Relaxed point defects in Mg4Ta2O9 (P3c1)

Each is one defect in a periodic cell, named by the atoms that it adds and removes. Nearby atoms may have rearranged, and its site needn't be the most stable one. Unless it was free, the lattice is the bulk crystal's, which may come from another functional.

One interstitial Mg atom (Mg33O72Ta16, charge +1, atomic moments summing to 0.8 μB), loosely relaxed in r2SCAN:
121
Lattice="10.3386 0 0 5.1693 8.9535 0 0 0 13.9663" pbc="T T T"
O 4.478 1.546 0.916
O 9.618 1.651 0.897
O 6.691 3.012 0.914
O 11.859 3.052 0.897
O 4.363 4.286 0.896
O 9.525 4.294 0.897
O 7.031 6.136 0.889
O 12.166 6.145 0.913
O 14.435 7.523 0.892
O 9.354 7.61 0.914
O 6.973 8.792 0.914
O 12 8.798 0.915
Mg 2.582 1.541 1.585
Mg 7.78 1.485 1.584
Mg 5.167 5.986 1.613
Mg 10.299 5.969 1.586
Mg 5.164 0.014 2.037
Ta 10.334 2.999 2.129
Ta 5.186 3.067 2.17
Ta 12.964 7.42 2.171
Ta 7.68 7.461 2.173
O 3.454 0.1 3.203
O 8.439 0.099 3.194
O 6.09 1.463 3.202
O 1.039 1.593 3.186
O 3.455 2.812 3.191
O 8.595 2.8 3.187
O 5.889 4.575 3.204
O 11.029 4.606 3.187
O 3.586 6.059 3.208
O 8.766 6.088 3.196
O 6.012 7.308 3.209
O 11.116 7.442 3.2
Mg 10.331 0.018 4.055
Mg 7.755 4.492 4.058
Mg 12.916 4.485 4.059
Mg 5.164 0.015 4.457
Ta 2.581 1.52 4.629
Ta 7.766 1.498 4.631
Ta 10.318 5.974 4.63
Ta 5.164 5.987 4.662
O 1.616 0.104 5.445
O 7.017 3.04 5.443
O 12.028 5.847 5.447
O 9.453 1.361 5.464
O 1.854 3.052 5.463
O 4.169 4.567 5.471
O 9.357 4.579 5.464
O 6.887 5.825 5.473
O 4.434 7.555 5.473
O 6.801 0.141 5.567
O 4.237 1.367 5.569
O 9.627 7.488 5.569
Mg 5.161 3.012 6.344
Mg 10.335 2.999 6.325
Mg 7.74 7.466 6.345
Mg 12.929 7.47 6.346
Mg 10.332 0.005 6.969
Mg 7.743 4.496 6.97
Mg 12.928 4.493 6.968
Mg 5.164 0.013 7.137
O 5.909 1.668 7.911
O 11.072 1.657 7.873
O 3.636 3.049 7.896
O 8.805 3.03 7.872
O 5.955 4.312 7.88
O 11.126 4.307 7.872
O 8.471 6.125 7.897
O 13.662 6.132 7.882
O 6.216 7.502 7.881
O 11.397 7.496 7.91
O 8.527 8.783 7.909
O 13.726 8.774 7.895
Mg 2.581 1.515 8.595
Mg 7.758 1.501 8.595
Mg 5.166 5.982 8.607
Mg 10.327 5.978 8.595
Ta 5.166 3.021 9.133
Ta 10.335 2.998 9.107
Ta 7.729 7.464 9.134
Ta 12.939 7.463 9.134
O 1.859 0.097 10.182
O 7.063 0.109 10.16
O 4.134 1.607 10.16
O 9.319 1.604 10.184
O 1.71 2.815 10.185
O 6.891 2.834 10.181
O 4.469 4.582 10.206
O 9.637 4.574 10.185
O 6.726 6.078 10.205
O 11.916 6.06 10.181
O 4.301 7.286 10.206
O 9.469 7.277 10.16
Mg 5.165 0.013 10.874
Mg 10.33 0.009 11.03
Mg 7.749 4.495 11.03
Mg 12.925 4.488 11.03
Ta 2.566 1.509 11.591
Ta 7.761 1.517 11.59
Ta 5.165 5.983 11.639
Ta 10.339 5.968 11.59
O 3.551 0.08 12.385
O 6.031 1.378 12.385
O 11.084 7.536 12.384
O 8.715 0.123 12.468
O 0.883 1.35 12.462
O 3.296 3.033 12.469
O 8.463 3.054 12.462
O 6.149 4.589 12.483
O 11.319 4.59 12.461
O 3.468 5.826 12.484
O 8.655 5.839 12.467
O 5.878 7.531 12.483
Mg 5.165 2.989 13.312
Mg 10.334 2.998 13.292
Mg 7.757 7.478 13.318
Mg 12.912 7.48 13.314
Mg 5.165 0.013 13.585
Mg 0.01 0.015 13.936
Mg 7.745 4.478 13.935
Mg 12.908 4.501 13.934

One interstitial Ta atom (Mg32O72Ta17, charge +5), loosely relaxed in r2SCAN:
121
Lattice="10.3386 0 0 5.1693 8.9535 0 0 0 13.9663" pbc="T T T"
O 9.591 1.649 0.868
O 6.69 3.047 0.88
O 11.871 3.009 0.866
O 4.372 4.268 0.866
O 9.555 4.305 0.868
O 7.045 6.134 0.867
O 12.216 6.119 0.878
O 14.429 7.515 0.863
O 6.942 8.752 0.881
O 4.496 1.534 1.039
O 9.351 7.611 1.038
O 11.996 8.778 1.045
Mg 2.581 1.479 1.55
Mg 10.355 5.979 1.545
Mg 7.742 1.509 1.551
Mg 5.169 5.972 1.554
Ta 10.34 2.987 2.07
Ta 5.19 3.053 2.154
Ta 7.687 7.449 2.154
Ta 12.97 7.416 2.154
Mg 5.169 0.004 2.553
O 3.255 0.105 3.166
O 8.456 0.063 3.206
O 1.015 1.597 3.194
O 6.215 1.611 3.167
O 3.476 2.82 3.203
O 8.626 2.805 3.193
O 5.887 4.589 3.201
O 11.036 4.559 3.195
O 3.61 6.043 3.201
O 8.746 6.082 3.202
O 11.205 7.247 3.164
O 6.01 7.289 3.201
Mg 10.321 0.001 4.037
Mg 2.596 4.465 4.037
Mg 7.761 4.498 4.037
Ta 2.53 1.5 4.528
Ta 7.785 1.543 4.53
Ta 10.364 5.919 4.527
Ta 5.168 5.974 4.622
O 9.441 1.338 5.446
O 1.879 3.035 5.445
O 9.357 4.592 5.446
O 1.64 0.116 5.472
O 6.836 0.052 5.504
O 4.293 1.425 5.506
O 7.032 3.005 5.471
O 4.159 4.621 5.498
O 6.844 5.774 5.499
O 12.005 5.845 5.472
O 4.501 7.523 5.501
O 9.546 7.491 5.499
Mg 10.339 2.99 6.27
Mg 5.177 3.097 6.305
Mg 7.655 7.415 6.306
Mg 13.012 7.403 6.31
Ta 5.167 0.002 6.441
Mg 10.324 0.043 6.922
Mg 12.895 4.448 6.922
Mg 7.798 4.472 6.922
O 5.84 1.459 7.802
O 11.259 7.652 7.793
O 8.745 8.811 7.799
O 11.059 1.642 7.861
O 3.664 3.014 7.889
O 8.817 3.036 7.86
O 5.996 4.234 7.873
O 11.142 4.283 7.859
O 8.487 6.148 7.888
O 13.592 6.126 7.877
O 6.262 7.554 7.876
O 13.695 8.756 7.889
Mg 2.551 1.486 8.535
Mg 7.763 1.532 8.535
Mg 10.367 5.948 8.536
Mg 5.17 5.968 8.476
Mg 5.172 0.002 9.047
Ta 10.341 2.987 9.078
Ta 5.118 3.093 9.17
Ta 7.691 7.364 9.173
Ta 13.04 7.457 9.171
O 6.89 0.043 10.128
O 1.932 0.082 10.12
O 4.274 1.471 10.126
O 9.287 1.569 10.148
O 1.753 2.783 10.149
O 6.859 2.769 10.12
O 9.643 4.607 10.149
O 11.893 6.111 10.119
O 9.518 7.445 10.126
O 4.446 4.587 10.156
O 6.737 6.035 10.156
O 4.333 7.295 10.153
Mg 0.018 0.029 11.01
Mg 7.772 4.452 11.008
Mg 12.894 4.48 11.009
Mg 5.171 0.004 11.387
Ta 2.565 1.503 11.588
Ta 7.773 1.512 11.588
Ta 10.345 5.95 11.588
Ta 5.174 5.97 11.659
O 8.703 0.082 12.404
O 0.888 1.339 12.42
O 3.336 3.023 12.406
O 8.47 3.044 12.42
O 6.161 4.575 12.427
O 11.325 4.579 12.421
O 3.469 5.814 12.425
O 8.643 5.857 12.408
O 5.885 7.525 12.427
O 3.545 0.13 12.508
O 6.094 1.348 12.509
O 11.044 7.486 12.509
Mg 5.195 2.993 13.316
Mg 10.34 2.987 13.262
Mg 12.92 7.436 13.311
Mg 7.738 7.484 13.317
Mg 5.17 0.005 13.909
Mg 10.335 0.006 13.936
Mg 2.585 4.474 13.936
Mg 7.76 4.481 13.938

One interstitial Ta atom (Mg32O72Ta17, charge +4, atomic moments summing to 0.8 μB), loosely relaxed in r2SCAN:
121
Lattice="10.3386 0 0 5.1693 8.9535 0 0 0 13.9663" pbc="T T T"
O 9.593 1.651 0.864
O 6.687 3.046 0.875
O 11.869 3.01 0.863
O 4.373 4.268 0.86
O 9.554 4.304 0.865
O 7.045 6.135 0.861
O 12.217 6.121 0.876
O 14.429 7.514 0.859
O 6.945 8.75 0.878
O 4.492 1.527 1.044
O 9.357 7.607 1.043
O 11.996 8.784 1.048
Mg 5.169 5.972 1.549
Mg 2.572 1.482 1.562
Mg 7.749 1.515 1.563
Mg 10.359 5.97 1.56
Ta 10.338 2.987 2.087
Ta 5.185 3.048 2.156
Ta 7.694 7.447 2.158
Ta 12.968 7.422 2.156
Mg 5.17 0.004 2.572
O 3.251 0.101 3.164
O 8.465 0.063 3.196
O 1.02 1.601 3.186
O 6.214 1.617 3.163
O 3.472 2.828 3.197
O 8.629 2.8 3.187
O 5.888 4.588 3.191
O 11.03 4.564 3.187
O 3.61 6.042 3.192
O 8.742 6.075 3.198
O 11.213 7.246 3.164
O 6.009 7.29 3.192
Mg 10.331 0.01 4.035
Mg 2.585 4.47 4.035
Mg 7.762 4.484 4.035
Ta 2.553 1.503 4.552
Ta 7.776 1.52 4.553
Ta 10.352 5.937 4.551
Ta 5.169 5.972 4.616
O 9.46 1.341 5.439
O 1.867 3.049 5.439
O 9.353 4.574 5.44
O 1.638 0.111 5.466
O 6.877 0.063 5.512
O 4.263 1.453 5.517
O 7.029 3.01 5.465
O 4.16 4.619 5.486
O 6.845 5.772 5.486
O 12.013 5.844 5.467
O 9.535 7.445 5.517
O 4.502 7.523 5.486
Mg 10.339 2.987 6.265
Mg 5.177 3.1 6.305
Mg 7.65 7.412 6.303
Mg 13.017 7.404 6.306
Ta 5.167 0 6.456
Mg 10.326 0.039 6.919
Mg 7.793 4.471 6.919
Mg 12.898 4.452 6.919
O 5.853 1.504 7.824
O 11.301 7.612 7.825
O 8.693 8.795 7.83
O 11.059 1.643 7.863
O 3.658 3.02 7.89
O 8.816 3.036 7.861
O 5.99 4.254 7.866
O 11.142 4.283 7.861
O 8.483 6.137 7.891
O 13.616 6.119 7.867
O 6.242 7.536 7.861
O 13.706 8.758 7.89
Mg 2.551 1.493 8.543
Mg 7.769 1.527 8.54
Mg 10.359 5.943 8.543
Mg 5.173 5.971 8.507
Mg 5.171 0 9.014
Ta 10.34 2.987 9.078
Ta 5.132 3.074 9.146
Ta 7.699 7.394 9.141
Ta 13.018 7.451 9.146
O 1.918 0.086 10.129
O 6.887 0.059 10.131
O 4.265 1.46 10.129
O 6.866 2.779 10.127
O 11.898 6.099 10.127
O 9.534 7.44 10.134
O 9.289 1.573 10.151
O 1.751 2.784 10.152
O 4.455 4.575 10.156
O 9.642 4.604 10.152
O 6.733 6.052 10.155
O 4.32 7.291 10.156
Mg 10.348 0.022 11.006
Mg 7.766 4.466 11.003
Mg 12.905 4.479 11.007
Mg 5.171 0.003 11.378
Ta 2.566 1.5 11.588
Ta 7.769 1.51 11.587
Ta 5.174 5.974 11.64
Ta 10.344 5.956 11.587
O 8.701 0.083 12.41
O 0.886 1.34 12.42
O 3.336 3.021 12.409
O 8.469 3.047 12.418
O 6.164 4.58 12.427
O 11.326 4.581 12.418
O 3.47 5.809 12.424
O 8.644 5.86 12.41
O 5.88 7.529 12.429
O 3.545 0.126 12.51
O 6.09 1.35 12.51
O 11.047 7.488 12.512
Mg 5.197 3.002 13.31
Mg 10.34 2.99 13.27
Mg 12.924 7.431 13.308
Mg 7.732 7.483 13.312
Mg 5.171 0.003 13.908
Mg 10.335 0.01 13.934
Mg 2.582 4.472 13.932
Mg 7.763 4.481 13.932

O in place of one Mg atom (Mg31O73Ta16, charge +2), loosely relaxed in r2SCAN:
120
Lattice="10.3386 0 0 5.1693 8.9535 0 0 0 13.9663" pbc="T T T"
Mg 5.153 0.003 0.015
Mg 10.338 0.007 0.009
Mg 7.748 4.473 0.017
Mg 12.918 4.471 0.016
O 4.43 1.643 0.908
O 9.596 1.648 0.907
O 6.695 3.012 0.901
O 11.864 3.021 0.904
O 4.375 4.293 0.903
O 9.54 4.296 0.902
O 7.016 6.12 0.895
O 12.177 6.124 0.908
O 9.277 7.485 0.895
O 14.445 7.494 0.899
O 6.956 8.772 0.902
O 12.123 8.772 0.905
Mg 2.581 1.495 1.616
Mg 7.75 1.493 1.622
Mg 5.169 5.97 1.61
Mg 10.331 5.968 1.621
Ta 5.169 2.983 2.138
Ta 10.338 2.992 2.137
Ta 7.748 7.464 2.128
Ta 12.921 7.462 2.138
O 3.283 0.092 3.202
O 8.459 0.091 3.203
O 1.024 1.594 3.205
O 6.203 1.607 3.216
O 3.447 2.795 3.213
O 8.63 2.805 3.221
O 5.866 4.562 3.203
O 11.015 4.571 3.218
O 3.589 6.059 3.197
O 8.766 6.081 3.214
O 6.03 7.265 3.193
O 11.194 7.293 3.212
Mg 5.174 0.031 4.012
Mg 7.751 4.482 4.037
Mg 12.901 4.472 4.023
Mg 5.18 8.944 3.999
Ta 2.583 1.485 4.624
Ta 7.793 1.495 4.631
Ta 5.15 5.946 4.607
Ta 10.323 6.019 4.625
O 1.604 0.062 5.447
O 6.797 0.101 5.464
O 4.289 1.345 5.484
O 9.492 1.334 5.497
O 1.849 3.021 5.494
O 7.076 3.03 5.501
O 4.167 4.568 5.46
O 9.327 4.638 5.493
O 6.834 5.781 5.482
O 12.012 5.814 5.479
O 4.443 7.501 5.46
O 9.611 7.557 5.511
Mg 10.302 3.076 6.24
Mg 5.202 2.995 6.289
Mg 7.7 7.396 6.263
Mg 12.919 7.447 6.295
Mg 5.268 0.055 6.863
Mg 7.774 4.48 6.938
Mg 12.9 4.497 6.9
Mg 5.157 8.836 6.851
O 3.129 0.181 7.801
O 8.972 2.917 7.831
O 3.736 3.119 7.813
O 8.506 6.281 7.846
O 1.163 1.423 7.875
O 5.922 1.629 7.907
O 11.159 4.24 7.892
O 5.937 4.271 7.882
O 13.619 6.115 7.871
O 6.225 7.489 7.915
O 11.39 7.553 7.875
O 13.768 8.758 7.886
O 2.493 1.329 8.239
Mg 7.82 1.492 8.585
Mg 5.096 5.916 8.597
Mg 10.342 6.033 8.558
Ta 12.926 7.475 9.106
Ta 5.186 2.882 9.207
Ta 10.366 3.104 9.255
Ta 7.623 7.377 9.274
O 9.389 1.582 10.141
O 9.441 7.314 10.144
O 7.081 0.097 10.184
O 6.929 2.813 10.156
O 4.47 4.532 10.185
O 9.585 4.572 10.155
O 6.747 5.984 10.183
O 11.861 6.071 10.167
O 4.3 7.227 10.186
O 4.221 1.595 10.251
O 1.654 2.848 10.262
O 7.035 8.904 10.298
Mg 12.91 4.479 11.045
Mg 7.739 4.444 11.11
Mg 15.49 8.925 11.065
Mg 10.347 8.951 11.055
Ta 2.572 1.483 11.601
Ta 7.765 1.473 11.627
Ta 10.352 6.016 11.639
Ta 5.102 5.935 11.661
O 8.49 3.032 12.439
O 8.631 5.833 12.42
O 3.575 0.114 12.466
O 8.743 0.087 12.455
O 0.891 1.318 12.467
O 6.083 1.345 12.458
O 3.275 3.03 12.458
O 6.134 4.554 12.458
O 11.284 4.597 12.451
O 3.425 5.804 12.482
O 5.862 7.467 12.463
O 11.059 7.54 12.465
Mg 5.149 2.968 13.32
Mg 10.345 2.976 13.319
Mg 7.744 7.469 13.308
Mg 12.917 7.475 13.34

O in place of one Mg atom (Mg31O73Ta16, charge -2), loosely relaxed in r2SCAN:
120
Lattice="10.3386 0 0 5.1693 8.9535 0 0 0 13.9663" pbc="T T T"
Mg 5.162 8.931 0.014
O 11.85 2.997 0.844
O 12.103 6.037 0.839
O 12.109 8.705 0.825
O 4.426 1.637 0.879
O 9.586 1.612 0.906
O 6.688 3.022 0.854
O 4.363 4.3 0.878
O 9.537 4.255 0.89
O 7.022 6.126 0.858
O 14.428 7.425 0.866
O 9.261 7.474 0.891
O 6.951 8.784 0.915
Mg 7.692 1.488 1.514
Mg 2.599 1.523 1.632
Mg 5.204 5.924 1.63
Mg 10.247 5.925 1.62
Ta 12.858 7.302 2.035
Ta 10.351 2.927 2.164
Ta 5.167 2.979 2.194
Ta 7.708 7.474 2.169
O 8.156 0.133 2.954
O 3.277 0.067 3.22
O 6.141 1.625 3.189
O 1.164 1.754 3.176
O 3.497 2.835 3.198
O 8.639 2.815 3.213
O 5.863 4.531 3.185
O 11.041 4.569 3.19
O 8.765 6.045 3.196
O 3.566 6.104 3.216
O 6.093 7.114 3.172
O 11.174 7.27 3.158
O 9.347 0.264 3.804
Mg 5.203 0.045 4.043
Mg 2.608 4.443 4.066
Mg 7.716 4.451 4.054
Ta 2.505 1.433 4.644
Ta 10.339 5.973 4.605
Ta 7.946 1.439 4.66
Ta 5.169 6.087 4.661
O 6.819 0.079 5.437
O 4.275 1.337 5.448
O 4.211 4.582 5.438
O 1.881 3.037 5.504
O 7.091 3.044 5.459
O 9.372 4.609 5.497
O 6.874 5.827 5.489
O 12.032 5.809 5.47
O 9.643 7.521 5.472
O 1.675 0.104 5.63
O 4.437 7.39 5.722
O 9.339 1.527 5.896
Mg 5.213 2.978 6.197
Mg 7.784 7.441 6.337
Mg 12.888 7.452 6.341
Mg 10.387 3.083 6.377
Mg 5.177 0.02 6.923
Mg 10.335 0.026 6.879
Mg 2.625 4.469 6.942
Mg 7.748 4.464 6.929
O 5.934 1.645 7.863
O 3.644 3.003 7.88
O 5.961 4.307 7.873
O 11.166 4.302 7.904
O 8.493 6.118 7.886
O 13.633 6.085 7.937
O 6.234 7.518 7.922
O 11.393 7.504 7.881
O 8.589 8.767 7.916
O 13.731 8.756 7.933
O 11.086 1.646 7.955
O 8.802 3.119 8
Mg 2.601 1.484 8.619
Mg 7.79 1.508 8.558
Mg 5.168 5.984 8.592
Mg 10.344 5.971 8.612
Ta 5.179 2.984 9.074
Ta 10.353 2.981 9.144
Ta 7.759 7.465 9.121
Ta 12.928 7.464 9.127
O 1.895 0.092 10.198
O 7.045 0.081 10.2
O 4.163 1.589 10.181
O 9.333 1.582 10.196
O 1.742 2.815 10.215
O 6.891 2.798 10.181
O 4.484 4.561 10.176
O 9.652 4.583 10.21
O 6.746 6.06 10.193
O 11.905 6.066 10.199
O 4.308 7.279 10.195
O 9.476 7.274 10.194
Mg 0.007 -0.001 11.04
Mg 2.598 4.482 11.019
Mg 7.761 4.473 11.024
Mg 10.334 8.948 11.031
Ta 2.592 1.498 11.625
Ta 7.741 1.498 11.601
Ta 5.182 5.958 11.613
Ta 10.337 5.955 11.622
O 8.742 0.105 12.447
O 8.477 3.034 12.446
O 6.154 4.563 12.445
O 11.327 4.562 12.447
O 3.469 5.818 12.436
O 11.049 7.518 12.44
O 3.563 0.088 12.457
O 0.894 1.337 12.459
O 6.058 1.34 12.455
O 3.323 3.041 12.453
O 8.639 5.808 12.459
O 5.888 7.511 12.46
Mg 12.916 7.479 13.232
Mg 10.338 2.983 13.336
Mg 7.757 7.445 13.338
Mg 5.174 2.982 13.361
Mg 2.595 4.424 13.925
Mg 7.753 4.47 13.956
Mg 10.302 8.938 13.959

O in place of one Mg atom (Mg31O73Ta16, charge -4), loosely relaxed in r2SCAN:
120
Lattice="10.3386 0 0 5.1693 8.9535 0 0 0 13.9663" pbc="T T T"
Mg 0.011 0.019 0.033
Mg 2.609 4.521 0.047
Mg 10.354 8.942 0.032
O 4.435 4.253 0.775
O 7.025 6.138 0.847
O 4.442 1.633 0.877
O 9.6 1.7 0.865
O 6.721 3.022 0.86
O 11.869 3.05 0.868
O 9.58 4.345 0.884
O 12.234 6.154 0.943
O 9.267 7.486 0.896
O 12.117 8.716 0.903
O 6.977 8.805 0.902
O 14.494 7.545 0.985
Mg 7.705 1.469 1.478
Mg 5.177 5.912 1.519
Mg 2.602 1.547 1.615
Mg 10.399 6.019 1.615
Ta 5.176 3.014 2.178
Ta 10.314 2.991 2.166
Ta 7.72 7.466 2.155
Ta 13.048 7.476 2.348
O 3.656 5.689 2.871
O 8.303 0.391 2.986
O 3.256 0.068 3.221
O 1.096 1.738 3.165
O 6.103 1.654 3.208
O 3.478 2.793 3.168
O 8.661 2.946 3.241
O 5.882 4.538 3.174
O 11.038 4.601 3.204
O 8.736 6.087 3.219
O 6.061 7.169 3.152
O 11.159 7.301 3.2
Mg 2.589 4.412 4.008
Mg 5.168 0.064 4.054
Mg 7.641 4.551 4.118
O 13.661 7.398 4.255
Ta 4.938 6.219 4.487
Ta 2.479 1.429 4.623
Ta 7.878 1.477 4.568
Ta 10.332 5.988 4.611
O 4.237 1.372 5.443
O 7.063 3.042 5.433
O 6.751 0.197 5.469
O 1.847 3.039 5.474
O 4.165 4.644 5.451
O 9.335 4.617 5.503
O 6.755 5.841 5.536
O 11.964 5.778 5.532
O 9.634 7.538 5.489
O 1.699 0.109 5.64
O 9.424 1.4 5.604
O 4.685 7.287 6.062
Mg 12.965 7.525 6.149
Mg 5.188 2.994 6.187
Mg 10.333 3.03 6.327
Mg 7.777 7.427 6.322
Mg 0.046 0.062 6.897
Mg 7.779 4.447 6.91
Mg 12.898 4.458 6.913
Mg 5.195 0.023 6.956
Mg 5.233 6.026 7.429
O 5.991 4.297 7.828
O 5.906 1.664 7.888
O 11.115 1.668 7.91
O 3.637 3.04 7.881
O 8.816 3.025 7.917
O 11.127 4.31 7.885
O 8.493 6.098 7.903
O 11.455 7.511 7.866
O 8.627 8.75 7.942
O 13.765 8.781 7.915
O 13.666 6.019 7.954
O 6.273 7.581 7.991
Mg 2.632 1.47 8.604
Mg 7.742 1.487 8.608
Mg 10.376 6.012 8.602
Ta 10.358 2.992 9.135
Ta 5.172 3.062 9.095
Ta 13.034 7.425 9.083
Ta 7.752 7.432 9.159
O 1.91 0.102 10.207
O 7.082 0.108 10.189
O 4.171 1.605 10.175
O 9.358 1.594 10.2
O 1.733 2.823 10.2
O 6.901 2.824 10.168
O 9.666 4.567 10.199
O 11.936 6.068 10.188
O 9.541 7.286 10.192
O 4.478 4.505 10.267
O 6.857 6.089 10.295
O 4.284 7.345 10.276
Mg 5.203 0.016 11.011
Mg 0.03 0.011 11.076
Mg 2.606 4.491 11.072
Mg 7.786 4.472 11.067
Ta 2.619 1.498 11.616
Ta 7.768 1.476 11.606
Ta 5.186 5.981 11.559
Ta 10.381 6.002 11.616
O 3.587 0.091 12.449
O 6.07 1.356 12.445
O 8.5 3.04 12.44
O 6.182 4.595 12.446
O 8.743 0.125 12.506
O 0.912 1.358 12.46
O 3.318 3.037 12.451
O 11.358 4.596 12.455
O 3.51 5.842 12.482
O 8.692 5.825 12.47
O 5.895 7.527 12.475
O 11.085 7.537 12.464
Mg 5.191 2.997 13.332
Mg 10.376 3.022 13.333
Mg 7.764 7.457 13.32
Mg 12.929 7.464 13.457
Mg 7.777 4.483 13.961

O in place of one Mg atom (Mg31O73Ta16, charge +1, atomic moments summing to 0.9 μB), loosely relaxed in r2SCAN:
120
Lattice="10.3386 0 0 5.1693 8.9535 0 0 0 13.9663" pbc="T T T"
Mg 5.156 0.007 -0.001
O 4.431 1.645 0.908
O 9.599 1.648 0.905
O 6.696 3.016 0.9
O 11.865 3.026 0.901
O 4.373 4.297 0.903
O 9.54 4.299 0.901
O 7.02 6.121 0.894
O 12.178 6.125 0.904
O 9.282 7.49 0.896
O 14.446 7.499 0.896
O 6.957 8.776 0.902
O 12.123 8.774 0.902
Mg 2.581 1.5 1.62
Mg 7.751 1.495 1.622
Mg 5.171 5.974 1.608
Mg 10.333 5.97 1.622
Ta 5.17 2.988 2.136
Ta 10.337 2.992 2.134
Ta 7.751 7.468 2.126
Ta 12.921 7.463 2.134
O 3.286 0.091 3.202
O 8.458 0.09 3.2
O 1.023 1.599 3.201
O 6.2 1.607 3.211
O 3.451 2.8 3.21
O 8.63 2.808 3.217
O 5.872 4.566 3.199
O 11.019 4.573 3.214
O 3.59 6.062 3.193
O 8.765 6.08 3.213
O 6.031 7.275 3.189
O 11.198 7.295 3.21
Mg 0.01 0 4.008
Mg 5.175 0.03 4.02
Mg 7.753 4.482 4.046
Mg 12.905 4.475 4.028
Ta 2.59 1.489 4.632
Ta 7.784 1.494 4.632
Ta 5.158 5.958 4.606
Ta 10.325 6.013 4.625
O 1.602 0.072 5.451
O 6.785 0.103 5.465
O 9.485 1.331 5.486
O 4.289 1.354 5.485
O 1.855 3.031 5.483
O 7.078 3.034 5.495
O 4.177 4.577 5.454
O 9.34 4.627 5.496
O 6.843 5.791 5.476
O 12.016 5.817 5.477
O 4.439 7.507 5.46
O 9.609 7.554 5.502
Mg 5.213 3.019 6.315
Mg 10.32 3.049 6.26
Mg 7.701 7.412 6.285
Mg 12.911 7.454 6.306
Mg 5.221 0.046 6.893
Mg 12.914 4.489 6.919
Mg 5.15 8.839 6.884
Mg 7.8 4.483 6.977
O 3.098 0.065 7.831
O 8.977 2.904 7.828
O 3.761 3.18 7.825
O 8.523 6.285 7.845
O 1.043 1.393 7.903
O 5.909 1.616 7.898
O 11.16 4.235 7.888
O 6.046 4.268 7.923
O 13.63 6.125 7.866
O 6.2 7.445 7.912
O 11.387 7.543 7.874
O 13.747 8.772 7.886
O 2.446 1.298 8.197
Mg 7.791 1.509 8.6
Mg 5.117 5.884 8.59
Mg 10.349 6.017 8.569
Ta 12.932 7.478 9.112
Ta 5.139 2.904 9.153
Ta 10.382 3.067 9.245
Ta 7.622 7.401 9.253
O 9.595 4.553 10.148
O 7.072 0.081 10.192
O 9.387 1.579 10.15
O 6.936 2.788 10.168
O 4.47 4.548 10.194
O 6.747 6.007 10.2
O 11.869 6.064 10.162
O 4.293 7.242 10.192
O 9.443 7.302 10.152
O 4.22 1.597 10.262
O 1.664 2.845 10.261
O 7.035 8.899 10.314
Mg 5.175 0.001 11.044
Mg 12.913 4.481 11.043
Mg 7.732 4.44 11.075
Mg 15.488 8.933 11.07
Ta 2.589 1.482 11.581
Ta 7.75 1.493 11.611
Ta 5.119 5.939 11.646
Ta 10.341 6.008 11.62
O 8.487 3.038 12.446
O 11.285 4.598 12.448
O 8.63 5.827 12.423
O 3.579 0.112 12.474
O 8.74 0.098 12.45
O 0.9 1.323 12.467
O 6.082 1.34 12.474
O 3.276 3.033 12.464
O 6.136 4.557 12.464
O 3.434 5.808 12.479
O 5.86 7.473 12.474
O 11.055 7.529 12.461
Mg 5.148 2.969 13.311
Mg 10.349 2.975 13.305
Mg 7.744 7.471 13.298
Mg 12.921 7.482 13.321
Mg 10.338 0.01 13.957
Mg 7.751 4.473 13.963
Mg 12.918 4.475 13.964
